Relaxed crystal structures

ScInSn2 (P4/mmm), relaxed in r2SCAN:
{"group": "P4/mmm", "cell": {"a": 4.659, "c": 4.382}, "sites": [["Sc", "1a", 0, 0, 0], ["In", "1c", 0.5, 0.5, 0], ["Sn", "2e", 0, 0.5, 0.5]]}

ScIn2Sn (P4/mmm), no spin, relaxed in r2SCAN:
{"group": "P4/mmm", "cell": {"a": 4.402, "c": 4.799}, "sites": [["Sc", "1a", 0, 0, 0], ["Sn", "1c", 0.5, 0.5, 0], ["In", "2e", 0, 0.5, 0.5]]}

ScIn2Sn2 (Cmmm), relaxed in r2SCAN:
{"group": "Cmmm", "cell": {"a": 4.196, "b": 26.729, "c": 4.412}, "sites": [["Sc", "4i", 0, 0.1972, 0], ["Sn", "4j", 0, 0.2909, 0.5], ["In", "4i", 0, 0.4002, 0], ["In", "4j", 0, 0.1123, 0.5], ["Sn", "2a", 0, 0, 0], ["Sn", "2c", 0.5, 0, 0.5]]}

ScAu4Sn4 (P3m1), relaxed in r2SCAN:
{"group": "P3m1", "cell": {"a": 4.485, "c": 11.828}, "sites": [["Sc", "1a", 0, 0, 0], ["Au", "1a", 0, 0, 0.2413], ["Au", "1a", 0, 0, 0.4834], ["Au", "1a", 0, 0, 0.7228], ["Au", "1c", "2/3", "1/3", 0.9311], ["Sn", "1c", "2/3", "1/3", 0.1667], ["Sn", "1b", "1/3", "2/3", 0.3702], ["Sn", "1c", "2/3", "1/3", 0.6009], ["Sn", "1b", "1/3", "2/3", 0.8292]]}

ScIn2Sn (I4/mmm), no spin, relaxed in r2SCAN:
{"group": "I4/mmm", "cell": {"a": 4.256, "c": 10.173}, "sites": [["Sc", "2a", 0, 0, 0], ["Sn", "2b", 0, 0, 0.5], ["In", "4d", 0, 0.5, 0.25]]}

Sc3In5Sn4 (Pmmm), relaxed in r2SCAN:
{"group": "Pmmm", "cell": {"a": 4.29, "b": 4.396, "c": 14.802}, "sites": [["Sc", "1a", 0, 0, 0], ["Sn", "1f", 0.5, 0.5, 0], ["In", "2r", 0, 0.5, 0.1681], ["In", "2s", 0.5, 0, 0.1671], ["Sc", "2t", 0.5, 0.5, 0.3451], ["Sn", "2q", 0, 0, 0.3312], ["In", "1d", 0.5, 0, 0.5], ["Sn", "1g", 0, 0.5, 0.5]]}

Sc3In3Sn4 (Cmmm), relaxed in r2SCAN:
{"group": "Cmmm", "cell": {"a": 4.301, "b": 24.257, "c": 4.473}, "sites": [["Sc", "2a", 0, 0, 0], ["In", "2c", 0.5, 0, 0.5], ["Sc", "4i", 0, 0.1868, 0], ["Sn", "4j", 0, 0.2929, 0.5], ["Sn", "4i", 0, 0.4049, 0], ["In", "4j", 0, 0.0969, 0.5]]}

Sc3In3Sn4 (Amm2), relaxed in r2SCAN:
{"group": "Amm2", "cell": {"a": 4.267, "b": 4.337, "c": 25.19}, "sites": [["Sc", "2a", 0, 0, 0.002], ["In", "2b", 0.5, 0, 0.5002], ["Sn", "2b", 0.5, 0, 0.0951], ["In", "2a", 0, 0, 0.5955], ["Sc", "2a", 0, 0, 0.1852], ["Sn", "2b", 0.5, 0, 0.7073], ["Sn", "2a", 0, 0, 0.7896], ["Sc", "2b", 0.5, 0, 0.3063], ["Sn", "2a", 0, 0, 0.4017], ["In", "2b", 0.5, 0, 0.9021]]}
